Relaxed point defects in Ca2Bi10O17 (P1)

Each is one defect in a periodic cell, named by the atoms that it adds and removes. Nearby atoms may have rearranged, and its site needn't be the most stable one. Unless it was free, the lattice is the bulk crystal's, which may come from another functional.

Bi in place of one O atom (Bi31Ca6O50, charge -1), loosely relaxed in r2SCAN+rVV10:
87
Lattice="9.9387 -5.7323 0.0359 2.6746 6.1172 9.3609 0.6345 -8.1273 9.5864" pbc="T T T"
O 7.152 -4.287 0.791
O 1.673 -1.282 0.829
O 9.772 -5.028 2.293
Bi 7.56 -4.268 2.852
Bi 1.528 -1.002 2.923
Bi 3.625 -4.195 3.031
O 5.785 -3.052 3.3
Bi 5.371 -1.007 3.304
O 3.429 -1.721 3.734
O 8.859 -8.052 5.699
Bi 4.242 2.149 5.675
Bi 5.485 -5.97 6.115
Bi 0.789 -3.375 6.108
Bi 8.356 -2.43 6.214
O 6.519 -1.355 6.169
Bi 2.295 0.028 6.163
O 8.996 -0.297 6.54
Bi 7.317 -9.338 6.552
O 6.744 -4.133 6.618
Bi 7.067 0.836 6.566
Bi 4.781 -2.72 6.66
Bi 8.943 -5.908 6.824
O 4.074 -7.547 6.926
Bi 2.035 -6.637 6.936
O 3.882 -4.929 7.094
O 10.894 -4.342 7.142
O 10.758 -7.165 7.15
O 6.901 -7.025 7.298
O 3.578 -0.935 7.536
O 1.291 -4.038 8.063
O 8.647 -2.559 8.285
O 2.531 3.861 8.444
O 7.781 -9.385 8.572
O 6.567 0.66 8.56
O 5.183 -2.851 8.68
O 8.948 -5.816 8.885
O 2.093 -6.901 8.968
Ca 10.772 -3.287 9.283
Bi 4.666 2.862 9.321
Ca 3.481 -4.327 9.429
Ca 6.195 -10.899 9.47
Bi 9.75 -10.454 9.525
Bi 7.255 -3.812 9.465
Ca 4.866 -0.737 9.49
Ca 12.223 0.21 9.502
Bi 3.999 -7.879 9.741
Ca 7.436 -7.388 9.664
Bi 11.171 -6.764 9.726
Bi 8.587 -0.221 9.709
O 5.284 -5.944 9.92
O 2.516 0.881 10.061
O 9.576 -8.457 10.4
O 7.009 -1.765 10.371
O 3.066 -2.057 10.514
O 10.48 -1.186 10.502
O 6.5 2.707 10.517
O 1.613 -4.75 10.658
O 9.094 -3.804 10.703
O 5.952 -8.908 10.806
O 5.116 0.079 11.679
O 7.835 -6.54 11.825
O 8.01 0.266 11.814
O 3.331 -7.357 11.858
O 10.651 -6.359 11.867
O 3.847 -4.434 11.932
O 4.095 2.702 11.904
Bi 5.589 -5.78 12.094
Bi 2.929 0.912 12.133
O 6.733 -3.921 12.176
O 9.332 -10.576 12.414
Bi 9.527 -8.193 12.51
Bi 1.668 -5.649 12.487
Bi 8.963 -4.723 12.508
O 11.138 -3.527 12.483
Bi 3.455 -2.49 12.532
Bi 6.859 -1.542 12.454
Bi 10.698 -1.515 12.638
O 11.522 -8.859 13.263
O 8.798 -2.16 13.3
Bi 10.952 -6.627 15.531
O 4.563 -2.716 15.608
O 11.8 -4.5 15.667
Bi 6.575 -3.545 15.653
Bi 2.79 -4.031 16.009
O 9.361 -5.71 16.636
O 12.388 -7.214 16.908
O 6.791 -4.042 17.719

Bi in place of one O atom (Bi31Ca6O50, charge -3), loosely relaxed in r2SCAN+rVV10:
87
Lattice="9.9387 -5.7323 0.0359 2.6746 6.1172 9.3609 0.6345 -8.1273 9.5864" pbc="T T T"
O 7.493 -4.301 0.468
O 1.86 -1.354 0.926
O 9.821 -5.154 2.271
Bi 7.681 -4.339 2.609
O 5.88 -2.974 2.582
Bi 1.622 -1.094 3.035
Bi 3.746 -4.175 3.118
Bi 5.518 -0.983 3.276
O 3.6 -1.777 3.689
Bi 7.718 -2.574 5.195
O 1.298 -1.004 5.897
O 5.314 -0.696 5.881
O 6.099 -3.834 6.008
O 8.933 -7.918 6.2
Bi 5.497 -6.102 6.168
Bi 0.855 -3.237 6.171
Bi 3.055 0.507 6.22
O 9.183 -10.561 6.547
Bi 6.759 1.008 6.451
Bi 1.979 3.874 6.634
Bi 9.548 -5.57 6.733
Bi 4.413 -2.526 6.668
O 4.147 2.542 6.709
Bi 7.374 -9.304 6.821
O 3.813 -5.271 7.204
O 11.324 -4.325 7.317
O 6.607 -7.003 7.666
Bi 8.907 -2.191 7.738
O 3.408 -0.703 7.877
O 1.472 -3.307 8.224
O 6.452 0.471 8.415
O 5.159 -2.789 8.598
O 1.849 -6.994 8.736
O 9.486 -6.187 8.709
O 2.533 3.814 8.656
O 7.821 -9.453 8.83
Bi 4.646 2.846 9.184
Ca 3.54 -4.277 9.37
Ca 12.098 0.214 9.455
Bi 9.91 -10.457 9.595
Bi 7.119 -3.757 9.553
Ca 6.209 -10.877 9.681
Ca 7.65 -7.344 9.665
Bi 11.392 -6.994 9.676
Ca 4.854 -0.711 9.699
Ca 11.075 -3.415 9.773
Bi 8.397 -0.018 9.786
Bi 3.983 -7.807 9.858
O 5.112 -5.772 10.308
O 2.872 0.831 10.285
O 9.786 -8.427 10.384
O 6.953 -1.774 10.479
O 6.46 2.298 10.454
O 9.061 -3.987 10.604
O 10.316 -1.154 10.582
O 5.797 -8.729 10.691
O 1.908 -4.933 10.676
O 3.316 -2.308 10.748
O 7.797 -6.546 11.842
O 9.443 -10.646 11.872
O 3.381 -7.341 11.961
O 10.701 -6.403 11.959
O 5.148 0.048 11.996
O 6.742 -4.005 12.224
O 11.234 -3.386 12.225
O 8.061 0.1 12.155
Bi 5.578 -5.817 12.348
Bi 3.025 0.905 12.364
O 4.211 2.684 12.404
Bi 9.531 -8.208 12.53
Bi 1.691 -5.743 12.54
Bi 8.992 -4.769 12.496
Bi 6.813 -1.618 12.622
Bi 10.554 -1.451 12.671
Bi 3.385 -2.524 12.838
O 3.86 -4.552 12.908
O 8.791 -2.387 13.319
O 11.412 -8.96 13.384
O 9.127 -8.004 15.118
Bi 10.82 -6.618 15.563
Bi 6.194 -3.924 15.636
O 4.352 -2.887 15.673
O 6.66 -1.7 15.715
Bi 4.797 -0.657 16.094
O 9.269 -5.772 16.758
O 11.849 -7.881 16.878
O 6.776 -4.052 17.68

Bi in place of one O atom (Bi31Ca6O50, charge +2, atomic moments summing to 0.8 μB), relaxed in r2SCAN+rVV10:
87
Lattice="9.9387 -5.7323 0.0359 2.6746 6.1172 9.3609 0.6345 -8.1273 9.5864" pbc="T T T"
O 7.015 -4.108 0.792
O 1.834 -1.279 0.882
O 9.721 -5.008 2.198
Bi 7.635 -4.175 2.815
Bi 1.538 -1.028 2.989
Bi 3.614 -4.08 3.29
O 5.793 -2.992 3.336
Bi 5.435 -0.961 3.284
O 3.481 -1.591 3.78
Bi 7.931 -2.588 5.828
O 1.343 -1.125 5.942
O 6.168 -1.332 6.027
O 9.038 -7.999 6.059
Bi 5.606 -6.064 6.076
O 8.609 -0.25 6.093
Bi 2.984 0.383 6.069
Bi 0.899 -3.404 6.161
O 6.441 -4.038 6.51
Bi 6.792 0.909 6.453
Bi 2.281 3.662 6.533
Bi 9.503 -5.809 6.646
Bi 7.36 -9.179 6.7
Bi 4.576 -2.714 6.674
O 4.175 2.522 6.656
O 3.901 -5.239 7.13
O 11.331 -4.337 7.111
O 6.873 -7.006 7.443
O 3.686 -0.784 7.594
Bi 9.444 -1.115 8.079
O 1.344 -3.493 8.232
O 6.261 0.775 8.444
O 9.557 -6.191 8.646
O 2.555 3.72 8.609
O 7.815 -9.388 8.705
O 5.015 -2.856 8.687
O 2.006 -6.917 8.763
Bi 4.674 2.807 9.238
Ca 3.437 -4.386 9.35
Ca 6.133 -10.693 9.466
Ca 11.068 -3.654 9.519
Ca 12.31 0.169 9.465
Bi 9.813 -10.452 9.647
Ca 7.662 -7.292 9.618
Ca 4.776 -0.758 9.64
Bi 11.393 -7.104 9.697
Bi 6.906 -3.779 9.68
Bi 3.953 -7.839 9.817
Bi 7.956 0.503 10.116
O 2.899 0.74 10.121
O 5.256 -5.689 10.194
O 9.716 -8.421 10.414
O 9.01 -4.003 10.379
O 6.904 -1.687 10.422
O 10.319 -1.061 10.359
O 6.641 2.41 10.608
O 1.78 -4.823 10.715
O 5.809 -8.794 10.776
O 3.283 -2.328 10.765
O 7.789 -6.51 11.794
O 10.732 -6.387 11.794
O 3.343 -7.248 11.881
O 6.61 -3.924 11.896
O 5.19 0.154 11.893
O 9.281 -10.476 11.985
O 11.191 -3.456 11.956
Bi 3.027 0.925 12.204
O 4.154 2.785 12.159
Bi 5.585 -5.791 12.271
Bi 9.107 -4.743 12.299
O 7.985 0.26 12.344
Bi 10.577 -1.488 12.394
Bi 9.528 -8.186 12.533
Bi 1.712 -5.693 12.543
Bi 6.787 -1.592 12.561
Bi 3.38 -2.524 12.837
O 3.839 -4.563 12.911
O 8.784 -2.373 13.057
O 11.397 -8.935 13.359
Bi 10.841 -6.521 15.554
Bi 6.309 -3.88 15.655
O 4.443 -2.889 15.742
O 6.784 -1.718 15.821
O 11.819 -4.523 15.857
Bi 4.936 -0.642 16.088
O 9.134 -5.785 16.611
O 11.727 -7.763 17.023
O 6.758 -4.02 17.715

Bi in place of one O atom (Bi31Ca6O50, charge +4, atomic moments summing to 0.8 μB), loosely relaxed in r2SCAN+rVV10:
87
Lattice="9.9387 -5.7323 0.0359 2.6746 6.1172 9.3609 0.6345 -8.1273 9.5864" pbc="T T T"
O 7.368 -4.364 0.729
O 1.548 -1.334 0.919
O 9.771 -4.926 2.386
O 5.661 -3.072 2.706
Bi 7.433 -4.336 2.853
Bi 1.566 -1.102 3.043
Bi 5.135 -1.05 3.043
Bi 3.533 -4.2 3.087
O 8.469 -2.45 3.382
O 3.399 -1.964 3.877
Bi 3.034 0.862 5.884
O 9.063 -8.151 5.977
Bi 5.63 -6.059 6.082
Bi 1.06 -3.364 6.067
Bi 8.29 -2.457 6.248
O 1.394 -1.196 6.317
O 8.865 -0.223 6.346
O 3.924 2.785 6.273
O 6.554 -4.015 6.432
O 6.487 -1.324 6.373
O 4.184 -7.789 6.701
Bi 9.196 -6.07 6.691
Bi 4.796 -2.712 6.674
Bi 7.024 0.899 6.675
Bi 7.454 -9.411 6.835
Bi 2.326 -6.666 6.804
O 4.006 -5.11 7.121
O 7.089 -6.91 7.374
O 11.45 -4.49 7.384
O 4.036 -0.175 7.409
O 1.302 -3.659 8.195
O 8.667 -2.657 8.325
Bi 1.976 -0.596 8.498
O 2.406 3.916 8.524
O 9.595 -6.381 8.69
O 4.936 -2.78 8.74
O 6.913 0.791 8.734
O 8.103 -9.44 8.848
Bi 9.774 -10.928 8.942
O 2.076 -6.66 8.877
Bi 4.432 2.886 9.193
Ca 3.358 -4.498 9.412
Ca 10.703 -3.308 9.444
Ca 5.148 -0.606 9.515
Bi 7.07 -3.748 9.556
Bi 8.767 -0.332 9.648
Ca 12.198 0.229 9.643
Ca 6.055 -11.181 9.679
Ca 7.446 -7.304 9.661
Bi 4.006 -8.031 9.778
O 5.264 -6.077 10.116
O 2.608 1.031 10.066
O 7.08 -1.728 10.317
O 5.877 -8.988 10.503
O 8.939 -4.169 10.628
O 6.11 2.751 10.591
O 11.002 -10.314 10.73
O 2.997 -2.021 10.704
O 10.572 -1.309 10.683
Bi 10.79 -8.115 10.884
O 5.055 0.001 11.733
O 8.07 0.261 11.676
O 6.272 -3.754 11.847
O 7.562 -6.69 11.894
O 3.523 -4.648 11.856
O 3.813 -7.813 11.991
Bi 2.885 0.751 12.146
Bi 5.419 -5.74 12.2
Bi 6.899 -1.444 12.425
O 10.25 -6.418 12.491
O 10.975 -3.717 12.547
O 3.914 2.602 12.505
Bi 8.918 -4.631 12.611
Bi 3.654 -2.692 12.596
Bi 11.196 -11.172 12.692
Bi 10.773 -1.637 12.749
O 11.457 -8.726 12.95
Bi 8.826 -7.998 13.119
O 8.814 -2.207 13.267
Bi 10.981 -6.628 15.462
Bi 6.34 -3.822 15.618
O 4.51 -2.732 15.594
O 11.929 -4.582 15.919
Bi 2.753 -3.859 16.129
O 9.389 -5.674 16.572
O 12.232 -7.484 16.935
O 6.677 -4.169 17.655

Bi in place of one Ca atom (Bi31Ca5O51, charge +3), loosely relaxed in r2SCAN+rVV10:
87
Lattice="9.9387 -5.7323 0.0359 2.6746 6.1172 9.3609 0.6345 -8.1273 9.5864" pbc="T T T"
O 7.024 -4.29 0.676
O 1.547 -1.359 0.898
O 9.67 -5.097 1.904
Bi 7.48 -4.23 2.716
Bi 3.644 -4.175 3.088
O 5.805 -2.954 3.12
Bi 1.583 -1.104 3.069
Bi 5.357 -0.941 3.228
O 3.478 -1.694 3.856
O 6.332 -1.322 6.009
Bi 2.938 0.509 5.989
O 9.011 -8.01 6.077
Bi 8.156 -2.435 6.076
Bi 5.53 -6.038 6.169
Bi 0.908 -3.382 6.184
O 1.38 -1.152 6.305
O 8.652 -0.204 6.27
O 3.857 2.608 6.311
O 6.501 -3.991 6.426
Bi 2.064 3.802 6.419
Bi 4.701 -2.6 6.626
Bi 6.838 0.883 6.625
Bi 7.344 -9.266 6.71
Bi 9.487 -5.799 6.712
O 11.24 -4.212 7.016
O 3.843 -5.333 7.336
O 4.109 -0.424 7.409
O 6.805 -7.02 7.459
O 8.628 -2.667 8.122
O 1.315 -3.508 8.248
O 2.538 3.803 8.483
O 5.179 -2.773 8.624
O 7.738 -9.411 8.732
O 6.697 0.727 8.694
O 1.77 -7.221 8.789
O 9.429 -5.905 8.772
Ca 10.776 -3.491 9.303
Bi 4.668 2.77 9.341
Ca 3.55 -4.205 9.415
Bi 7.217 -3.72 9.442
Ca 6.077 -10.881 9.458
Bi 9.79 -10.402 9.535
Bi 12.295 -0.04 9.482
Ca 7.595 -7.294 9.631
Ca 4.904 -0.706 9.589
Bi 8.596 -0.175 9.627
Bi 11.307 -6.932 9.793
Bi 4.049 -7.74 9.898
O 2.574 0.844 10.156
O 5.152 -5.82 10.274
O 6.991 -1.76 10.341
O 9.647 -8.414 10.422
O 10.722 -1.237 10.484
O 1.801 -4.925 10.557
O 6.389 2.878 10.619
O 5.813 -8.776 10.717
O 9.053 -3.757 10.679
O 3.25 -2.19 10.692
O 5.149 0.18 11.726
O 8.078 0.281 11.735
O 7.765 -6.472 11.802
O 3.367 -7.438 11.923
O 10.677 -6.426 11.902
O 9.332 -10.58 12.061
O 6.681 -3.874 12.219
Bi 2.954 0.89 12.224
Bi 5.626 -5.722 12.338
O 4.113 2.737 12.256
Bi 1.649 -5.587 12.449
Bi 6.895 -1.506 12.448
Bi 9.463 -8.198 12.524
Bi 8.974 -4.676 12.498
O 11.142 -3.543 12.552
O 3.742 -4.547 12.668
Bi 10.757 -1.53 12.679
Bi 3.359 -2.497 12.763
O 11.383 -9.035 13.216
O 8.844 -2.154 13.241
Bi 6.152 -3.912 15.585
O 4.279 -2.849 15.563
Bi 10.897 -6.633 15.777
O 6.668 -1.76 15.815
O 11.831 -4.559 15.975
Bi 4.879 -0.659 16.125
O 9.189 -5.716 16.586
O 11.714 -7.827 17.369
O 6.622 -4.212 17.631

Bi in place of one Ca atom (Bi31Ca5O51, charge +1), loosely relaxed in r2SCAN+rVV10:
87
Lattice="9.9387 -5.7323 0.0359 2.6746 6.1172 9.3609 0.6345 -8.1273 9.5864" pbc="T T T"
O 7.139 -4.343 0.741
O 1.611 -1.252 0.892
O 9.752 -5.095 2.348
Bi 7.538 -4.276 2.815
Bi 3.623 -4.18 3.05
Bi 1.551 -1.028 3.04
O 5.792 -3.009 3.113
Bi 5.386 -0.985 3.246
O 3.483 -1.682 3.816
Bi 2.933 0.567 6.039
O 8.989 -8.012 6.134
Bi 5.577 -6.067 6.128
Bi 0.875 -3.383 6.144
Bi 8.189 -2.446 6.098
O 6.353 -1.361 6.058
O 8.668 -0.225 6.25
O 1.38 -1.165 6.303
O 3.897 2.638 6.418
O 6.541 -4.013 6.484
Bi 2.09 3.973 6.465
Bi 4.705 -2.655 6.636
Bi 6.855 0.861 6.641
Bi 7.33 -9.293 6.723
Bi 9.512 -5.788 6.716
O 11.213 -4.266 7.11
O 3.893 -5.246 7.188
O 4.079 -0.458 7.416
O 6.707 -7.104 7.508
O 1.329 -3.589 8.198
O 8.63 -2.643 8.16
O 2.466 3.903 8.525
O 7.751 -9.457 8.738
O 5.125 -2.819 8.651
O 6.687 0.665 8.69
O 2.009 -7.025 8.75
O 9.34 -5.989 8.754
Ca 10.784 -3.381 9.334
Ca 3.487 -4.293 9.408
Bi 7.202 -3.764 9.433
Bi 4.588 2.878 9.363
Ca 6.119 -10.945 9.491
Bi 9.816 -10.407 9.496
Bi 12.209 0.211 9.469
Ca 4.898 -0.717 9.568
Ca 7.562 -7.343 9.65
Bi 8.6 -0.236 9.693
Bi 11.282 -6.892 9.773
Bi 4.024 -7.814 9.853
O 2.534 0.845 10.132
O 5.165 -5.833 10.235
O 6.996 -1.794 10.343
O 9.644 -8.456 10.422
O 9.049 -3.87 10.637
O 3.2 -2.189 10.648
O 10.552 -1.251 10.591
O 6.4 2.805 10.563
O 5.844 -8.831 10.748
O 1.731 -4.889 10.655
O 5.115 0.145 11.717
O 7.751 -6.515 11.815
O 10.653 -6.409 11.84
O 8.009 0.256 11.757
O 3.356 -7.372 11.906
O 4.071 2.741 12.066
O 6.697 -3.913 12.164
Bi 2.937 0.904 12.198
O 9.331 -10.589 12.251
Bi 5.582 -5.747 12.301
Bi 9.488 -8.215 12.532
Bi 1.636 -5.633 12.544
Bi 8.947 -4.713 12.484
Bi 6.854 -1.558 12.458
O 3.795 -4.49 12.607
O 11.116 -3.552 12.572
Bi 3.388 -2.463 12.724
Bi 10.705 -1.533 12.696
O 8.787 -2.206 13.239
O 11.417 -8.893 13.321
Bi 10.833 -6.589 15.537
O 4.369 -2.845 15.513
Bi 6.2 -3.931 15.617
O 6.702 -1.728 15.723
O 11.831 -4.557 15.938
Bi 4.902 -0.622 16.08
O 9.187 -5.745 16.619
O 12 -7.679 16.865
O 6.636 -4.118 17.678

Bi in place of one Ca atom (Bi31Ca5O51, charge +2, atomic moments summing to 0.9 μB), loosely relaxed in r2SCAN+rVV10:
87
Lattice="9.9387 -5.7323 0.0359 2.6746 6.1172 9.3609 0.6345 -8.1273 9.5864" pbc="T T T"
O 7.147 -4.347 0.7
O 1.596 -1.28 0.891
O 9.741 -5.091 2.152
Bi 7.515 -4.253 2.77
Bi 1.579 -1.061 3.045
Bi 3.64 -4.189 3.058
O 5.798 -2.992 3.076
Bi 5.377 -0.973 3.232
O 3.486 -1.697 3.827
O 6.341 -1.351 6.027
Bi 2.938 0.545 6.022
O 8.989 -8.004 6.129
Bi 8.174 -2.443 6.096
Bi 5.543 -6.055 6.157
Bi 0.876 -3.38 6.155
O 1.379 -1.157 6.3
O 8.655 -0.22 6.267
O 3.873 2.631 6.382
Bi 2.081 3.909 6.449
O 6.523 -4.006 6.473
Bi 4.701 -2.63 6.637
Bi 6.838 0.86 6.638
Bi 7.321 -9.266 6.727
Bi 9.506 -5.781 6.711
O 11.226 -4.244 7.074
O 3.86 -5.286 7.261
O 4.095 -0.447 7.413
O 6.716 -7.085 7.505
O 1.318 -3.558 8.209
O 8.626 -2.642 8.154
O 2.484 3.875 8.514
O 5.153 -2.796 8.645
O 7.743 -9.439 8.742
O 6.7 0.67 8.695
O 1.919 -7.122 8.773
O 9.371 -5.947 8.761
Ca 10.779 -3.425 9.322
Ca 3.518 -4.249 9.412
Bi 7.208 -3.753 9.44
Bi 4.617 2.849 9.373
Ca 6.114 -10.933 9.482
Bi 9.799 -10.398 9.503
Bi 12.222 0.13 9.478
Ca 7.574 -7.321 9.647
Ca 4.898 -0.71 9.581
Bi 8.585 -0.239 9.664
Bi 11.291 -6.903 9.791
Bi 4.036 -7.788 9.864
O 2.542 0.841 10.147
O 5.166 -5.827 10.251
O 7.001 -1.784 10.347
O 9.641 -8.437 10.427
O 1.759 -4.893 10.609
O 10.621 -1.258 10.556
O 6.406 2.821 10.579
O 5.829 -8.812 10.733
O 9.053 -3.829 10.66
O 3.22 -2.186 10.666
O 5.128 0.155 11.724
O 8.038 0.269 11.743
O 7.755 -6.497 11.815
O 3.375 -7.398 11.913
O 10.664 -6.418 11.873
O 4.094 2.742 12.106
O 9.335 -10.584 12.184
O 6.687 -3.894 12.182
Bi 2.947 0.901 12.211
Bi 5.601 -5.74 12.316
Bi 9.475 -8.214 12.533
Bi 1.652 -5.596 12.497
Bi 8.96 -4.7 12.495
Bi 6.873 -1.544 12.461
O 3.769 -4.513 12.629
O 11.13 -3.552 12.592
Bi 3.377 -2.474 12.74
Bi 10.728 -1.534 12.689
O 8.812 -2.189 13.237
O 11.405 -8.968 13.267
O 4.329 -2.849 15.521
Bi 10.842 -6.585 15.622
Bi 6.181 -3.923 15.609
O 6.676 -1.738 15.745
O 11.822 -4.556 15.963
Bi 4.877 -0.642 16.101
O 9.171 -5.729 16.605
O 11.936 -7.706 17.019
O 6.631 -4.15 17.666
